Relaxed structures: Fm-3m Rh(100) on Pm-3m HoMg(100)

2 cells of Rh(100) on 1 of HoMg(100), with [010] along [010]; the film is strained by −0.8% and −0.8% in the plane and +0.8% along its normal. The learned potential PET-MAD placed the film on the substrate, for up to three pairs of terminations. DFT then relaxed up to 6 Å on each side of the interface, with the rest of the substrate held and the rest of the film rigid, and the same atoms of each slab alone.

The interface (Ho4Mg4Rh14), relaxed in r2SCAN+rVV10:
22
Lattice="3.7637 0 0 0 3.7637 0 0 0 40.32" pbc="T T F"
Mg 1.882 1.882 6.671
Ho 3.762 0 8.645
Mg 1.883 1.881 10.572
Ho 0 0 12.465
Mg 1.882 1.882 14.347
Ho 0.002 0 16.228
Mg 1.885 1.882 18.067
Ho 0.006 0.001 20.194
Rh 1.894 0.002 22.212
Rh 0.014 1.884 22.212
Rh 1.895 1.884 24.085
Rh 0.013 0.002 24.155
Rh 1.895 0.002 26.024
Rh 0.013 1.884 26.024
Rh 0.013 0.002 27.931
Rh 1.895 1.884 27.931
Rh 1.895 0.003 29.839
Rh 0.014 1.885 29.839
Rh 0.013 0.001 31.741
Rh 1.895 1.883 31.741
Rh 1.897 0.002 33.569
Rh 0.016 1.884 33.569

The strained slab of Fm-3m Rh(100) alone (Rh14), relaxed in r2SCAN+rVV10:
14
Lattice="3.7637 0 0 0 3.7637 0 0 0 25.6" pbc="T T F"
Rh 1.899 0.004 7.145
Rh 0.018 1.885 7.145
Rh 0.017 0.003 8.986
Rh 1.899 1.885 8.986
Rh 1.899 0.004 10.898
Rh 0.017 1.885 10.898
Rh 0.018 0.003 12.801
Rh 1.899 1.885 12.801
Rh 1.9 0.004 14.709
Rh 0.018 1.886 14.709
Rh 0.017 0.002 16.611
Rh 1.899 1.884 16.611
Rh 1.902 0.003 18.439
Rh 0.02 1.885 18.439

The interface (Ho4Mg4Rh14), relaxed in r2SCAN+rVV10:
22
Lattice="3.7637 0 0 0 3.7637 0 0 0 40.32" pbc="T T F"
Ho 3.761 0.002 7.306
Mg 1.881 1.885 9.162
Ho 3.758 0.002 11.078
Mg 1.882 1.882 12.997
Ho 0 0 14.879
Mg 1.882 1.882 16.824
Ho 3.763 3.763 18.794
Mg 1.881 1.881 19.993
Rh 1.881 0 21.674
Rh 3.763 1.882 21.674
Rh 3.763 0 23.547
Rh 1.881 1.882 23.56
Rh 1.881 0 25.464
Rh 3.763 1.882 25.464
Rh 3.763 0 27.371
Rh 1.881 1.882 27.371
Rh 1.881 0.001 29.279
Rh 3.763 1.882 29.279
Rh 1.881 1.88 31.182
Rh 3.763 3.762 31.182
Rh 0.001 1.881 33.009
Rh 1.883 3.763 33.009
